Relaxed surfaces of GaO (Aea2)

Miller indices refer to the conventional cell with roughly a = 5.5 Å, b = 8.4 Å, c = 5.0 Å. A slab's termination, or an adsorbate's site, needn't be the most stable one. Unless it was free, the lattice is the bulk crystal's, which may come from another functional.

A (100) slab (12 Ga and 12 O atoms), relaxed in r2SCAN:
24
Lattice="4.9016 0 0 -2.2986 4.3292 0 0 0 29.0465" pbc="T T F"
O -1.178 2.76 6.891
Ga 2.383 1.825 7.583
Ga 0.247 2.799 7.984
O 3.034 0.26 8.39
O -0.556 2.386 9.691
Ga 3.922 0.574 10.045
Ga -1.304 3.719 10.787
O 2.376 0.635 11.134
O -1.23 2.807 12.444
Ga 2.295 1.552 12.789
Ga 0.319 2.741 13.52
O 3.076 0.216 13.869
O -0.524 2.381 15.177
Ga 3.919 0.576 15.526
Ga -1.305 3.716 16.257
O 2.37 0.643 16.602
O -1.224 2.8 17.912
Ga 2.296 1.554 18.259
Ga 0.322 2.738 19.001
O 3.044 0.222 19.356
O -0.567 2.424 20.656
Ga 3.847 0.634 21.062
Ga -1.217 3.99 21.464
O 2.422 0.596 22.156

A (122) slab (24 Ga and 24 O atoms), relaxed in r2SCAN with the first 18 atoms held:
48
Lattice="4.9016 0 0 2.2986 11.7681 0 0 0 25.5358" pbc="T T F"
O 1.376 5.662 10.515
O 2.677 0.994 10.996
O 2.078 8.361 11.128
Ga 4.898 10.885 11.236
Ga 4.223 2.02 11.334
O 3.379 3.693 11.609
Ga 6.199 6.866 11.974
Ga 2.922 9.769 12.072
O 6.277 10.749 12.527
O 2.677 6.081 13.008
O 4.681 1.681 13.141
Ga 2.599 4.205 13.249
Ga 4.223 7.108 13.347
O 3.379 8.781 13.622
Ga 3.901 0.186 13.987
Ga 0.623 3.089 14.085
O 3.979 4.069 14.54
O 2.677 11.169 15.021
O 5.202 2.383 6.671
O 4.36 9.946 7.036
Ga 4.791 0.806 7.413
Ga 1.128 3.643 7.583
O 5.725 5.358 7.607
Ga 5.141 11.278 7.98
Ga 3.615 8.752 8.126
O 1.347 0.524 8.546
O 4.941 7.717 8.947
O 2.164 3.214 9.057
Ga 4.902 5.837 9.192
Ga 6.478 8.694 9.365
O 5.682 10.391 9.568
Ga 1.327 1.769 10.002
Ga 2.933 4.71 10.076
O 4.693 6.778 15.126
Ga 2.674 9.291 15.344
Ga 1.938 0.384 15.392
O 1.113 2.087 15.584
Ga 3.949 5.287 16.011
Ga 5.589 8.167 16.173
O 4.151 9.317 16.499
O 5.339 4.484 16.926
O 2.469 0.217 17.196
Ga 1.877 5.636 17.169
Ga 0.617 2.652 17.348
O 5.939 7.124 17.635
Ga 3.374 1.707 17.833
Ga 4.148 10.323 18.237
O 2.115 2.863 18.335

A (011) slab (24 Ga and 24 O atoms), relaxed in r2SCAN with the first 18 atoms held:
48
Lattice="4.9016 0 0 0 10.9428 0 0 0 26.9277" pbc="T T F"
Ga 1.298 5.106 11.299
Ga 1.298 10.578 11.299
O 3.379 2.022 12.128
O 3.379 7.493 12.128
Ga 4.223 0.365 12.487
O 2.677 4.757 12.55
Ga 4.223 5.836 12.487
O 2.677 10.229 12.55
Ga 2.599 3.101 13.464
Ga 2.599 8.572 13.464
O 4.681 0.714 14.292
O 4.681 6.185 14.292
Ga 0.623 2.371 14.652
O 3.979 3.45 14.714
Ga 0.623 7.842 14.652
O 3.979 8.921 14.714
Ga 3.901 5.106 15.628
Ga 3.901 10.578 15.628
Ga 3.864 6.053 7.601
O 0.976 2.161 7.756
O 0.333 7.291 7.774
O 0.118 10.127 8.01
O 0.18 4.761 8.07
Ga 1.596 5.967 8.217
Ga 1.145 0.537 8.385
Ga 0.054 3.104 9.03
Ga 4.801 8.689 9.086
O 2.159 0.67 9.927
O 2.13 6.219 9.966
Ga 2.965 2.396 10.314
O 1.426 3.497 10.31
Ga 2.902 7.931 10.385
O 1.31 8.92 10.355
O 1.1 2.029 16.424
O 1.137 7.521 16.406
Ga 1.944 0.379 16.837
O 0.431 4.773 16.786
O 0.41 10.239 16.844
Ga 1.973 5.834 16.914
Ga 0.472 3.208 17.829
Ga 0.561 8.621 17.832
O 2.501 0.84 18.574
Ga 3.242 2.546 18.624
O 2.389 6.413 18.584
Ga 3.349 7.881 18.658
O 1.865 3.605 18.884
O 2.003 9.143 18.878
Ga 2.169 10.676 20.171

A (111) slab (32 Ga and 32 O atoms), relaxed in r2SCAN with the first 26 atoms held:
64
Lattice="7.3459 0 0 -3.0675 9.3109 0 0 0 27.52" pbc="T T F"
O -0.247 2.892 11.251
O -1.781 7.547 11.251
Ga 5.264 3.108 11.629
Ga 3.73 7.764 11.629
Ga 2.901 0.96 12.083
Ga 1.368 5.615 12.083
O 4.698 1.47 12.394
O 3.165 6.125 12.394
Ga 1.039 2.427 12.561
Ga -0.495 7.082 12.561
Ga 6.023 0.278 13.014
Ga 4.489 4.934 13.014
O 1.322 4.148 13.28
O -0.212 8.803 13.28
O -0.141 1.556 13.76
O -1.675 6.212 13.76
O 3.828 4.234 14.646
O 2.295 8.89 14.646
Ga 1.993 4.451 15.024
Ga 0.459 9.107 15.024
Ga -0.369 2.302 15.478
Ga -1.903 6.958 15.478
O 1.428 2.812 15.789
O -0.106 7.468 15.789
Ga 5.114 3.769 15.956
Ga 3.581 8.425 15.956
O 5.195 3.122 7.364
O 2.975 1.135 7.718
O 1.671 6.253 7.847
Ga 4.61 1.665 8.249
Ga 0.09 6.466 8.595
Ga 4.846 4.332 8.66
Ga 1.714 1.591 8.878
Ga 3.033 9.113 8.851
O -2.479 9.306 8.869
O -0.698 4.848 9.074
Ga 2.928 5.789 9.083
Ga 0.559 3.574 9.637
Ga -1.111 8.252 9.601
O 4.557 2.899 9.932
O 2.983 7.566 9.931
O 2.734 0.473 10.329
O 1.696 4.922 10.384
Ga 2.741 1.624 16.367
Ga 1.216 6.287 16.404
O 6.917 0.836 16.718
O 5.44 5.492 16.712
O 3.946 2.849 17.153
O 2.403 7.57 17.166
O 2.074 0.873 18.09
O 0.629 5.822 18.202
Ga 0.235 1.056 18.437
Ga -1.199 5.686 18.425
Ga 3.778 3.48 18.934
Ga 2.041 8.1 18.911
O 5.586 4.074 19.141
Ga 3.522 0.53 19.191
O 3.859 8.821 19.256
Ga 1.93 4.968 19.437
Ga 4.488 7.112 19.483
Ga -0.319 3.044 19.686
O 2.717 6.651 19.921
O 4.002 2.004 20.012
O 0.648 4.275 20.531
